Relaxed structures: Pnma TiSi(001) on R-3m Bi2Te2Se(0001)

2 cells of TiSi(001) on 3 of Bi2Te2Se(0001), with [1-10] along [10-10]; the film is strained by +2.8% and −0.6% in the plane and −0.5% along its normal. The learned potential PET-MAD placed the film on the substrate, for up to three pairs of terminations. DFT then relaxed up to 6 Å on each side of the interface, with the rest of the substrate held and the rest of the film rigid, and the same atoms of each slab alone.

The interface (18 Bi, 9 Se, 20 Si, 18 Te and 20 Ti atoms), relaxed in r2SCAN+rVV10:
85
Lattice="0 7.4588 0 -6.4595 -3.7294 0 0 0 56" pbc="T T F"
Te -6.451 -3.725 7.401
Te -4.298 0.005 7.401
Te -2.145 3.734 7.401
Bi -4.3 -2.481 9.156
Bi -6.453 1.248 9.156
Bi -2.147 1.248 9.156
Se -6.455 -1.24 11.007
Se -2.148 -1.24 11.007
Se -4.302 2.49 11.007
Bi -4.306 0 12.843
Bi 0 0 12.843
Bi -2.153 3.729 12.843
Te -4.306 -2.486 14.602
Te -2.153 1.243 14.602
Te 0 4.973 14.602
Te -2.153 -1.243 17.706
Te -4.306 2.486 17.706
Te 0 2.486 17.706
Bi -4.306 0 19.465
Bi 0 0 19.465
Bi -2.153 3.729 19.465
Se -4.306 -2.486 21.312
Se -2.153 1.243 21.312
Se 0 4.973 21.312
Bi -2.153 -1.243 23.158
Bi -4.306 2.486 23.158
Bi 0 2.486 23.158
Te -4.306 0 24.917
Te 0 0 24.917
Te -2.153 3.729 24.917
Te -4.306 -2.486 28.021
Te -2.153 1.243 28.021
Te 0 4.972 28.021
Bi -2.153 -1.243 29.78
Bi -4.306 2.486 29.78
Bi 0 2.486 29.78
Se -4.313 -0.029 31.627
Se -2.097 3.758 31.645
Se -0.095 -0.012 31.682
Bi -4.325 -2.493 33.381
Bi -2.141 1.368 33.443
Bi -6.288 1.351 33.519
Te -2.157 -1.227 35.065
Te -6.422 -1.286 35.23
Te -4.363 2.645 35.48
Ti -5.57 -2.775 37.634
Ti -2.362 -0.864 37.78
Si -4.806 -0.357 37.766
Si -1.571 1.494 37.792
Si -6.434 2.417 38.638
Si -3.174 4.303 38.642
Ti -3.877 1.763 38.781
Ti -0.644 3.613 38.859
Si -5.064 3.81 40.128
Ti -4.343 -1.166 40.182
Ti -1.111 0.694 40.193
Si -1.828 5.665 40.19
Si -3.46 1.033 41.222
Si -0.229 2.895 41.248
Ti -5.968 1.664 41.28
Ti -2.751 3.521 41.278
Ti -5.503 -2.892 42.582
Ti -2.276 -1.02 42.6
Si -4.795 -0.386 42.671
Si -1.566 1.479 42.671
Si -6.411 2.412 43.726
Si -3.181 4.277 43.726
Ti -3.896 1.791 43.79
Ti -0.666 3.655 43.79
Ti -4.362 -1.136 45.092
Ti -1.132 0.729 45.092
Si -5.079 3.835 45.131
Si -1.849 5.699 45.131
Si -3.455 1.022 46.2
Ti -5.971 1.647 46.228
Si -0.225 2.887 46.2
Ti -2.742 3.512 46.228
Ti -5.493 -2.906 47.538
Ti -2.263 -1.041 47.538
Si -4.787 -0.397 47.739
Si -1.557 1.467 47.739
Ti -3.99 1.952 48.568
Ti -0.761 3.817 48.568
Si -6.441 2.465 48.661
Si -3.211 4.33 48.661

The strained slab of Pnma TiSi(001) alone (20 Si and 20 Ti atoms), relaxed in r2SCAN+rVV10:
40
Lattice="0 7.4588 0 -6.4595 -3.7294 0 0 0 24" pbc="T T F"
Si -4.847 -0.325 6.503
Si -1.617 1.54 6.503
Ti -5.631 -2.693 6.589
Ti -2.401 -0.829 6.589
Si -6.443 2.443 7.419
Si -3.213 4.308 7.419
Ti -3.893 1.755 7.653
Ti -0.663 3.619 7.653
Ti -4.37 -1.141 8.96
Ti -1.141 0.723 8.96
Si -5.084 3.822 8.974
Si -1.854 5.687 8.974
Si -3.478 1.041 10.052
Ti -5.993 1.67 10.07
Si -0.248 2.905 10.052
Ti -2.763 3.534 10.07
Ti -5.524 -2.876 11.399
Ti -2.294 -1.011 11.399
Si -4.812 -0.379 11.473
Si -1.582 1.485 11.473
Si -6.427 2.419 12.528
Si -3.197 4.284 12.528
Ti -3.912 1.797 12.591
Ti -0.682 3.662 12.591
Ti -4.378 -1.129 13.894
Ti -1.149 0.736 13.894
Si -5.095 3.841 13.933
Si -1.865 5.706 13.933
Si -3.471 1.029 15.001
Ti -5.988 1.654 15.03
Si -0.241 2.894 15.001
Ti -2.758 3.519 15.03
Ti -5.509 -2.899 16.34
Ti -2.279 -1.034 16.34
Si -4.803 -0.391 16.541
Si -1.573 1.474 16.541
Ti -4.007 1.959 17.369
Ti -0.777 3.824 17.369
Si -6.457 2.472 17.463
Si -3.227 4.337 17.463
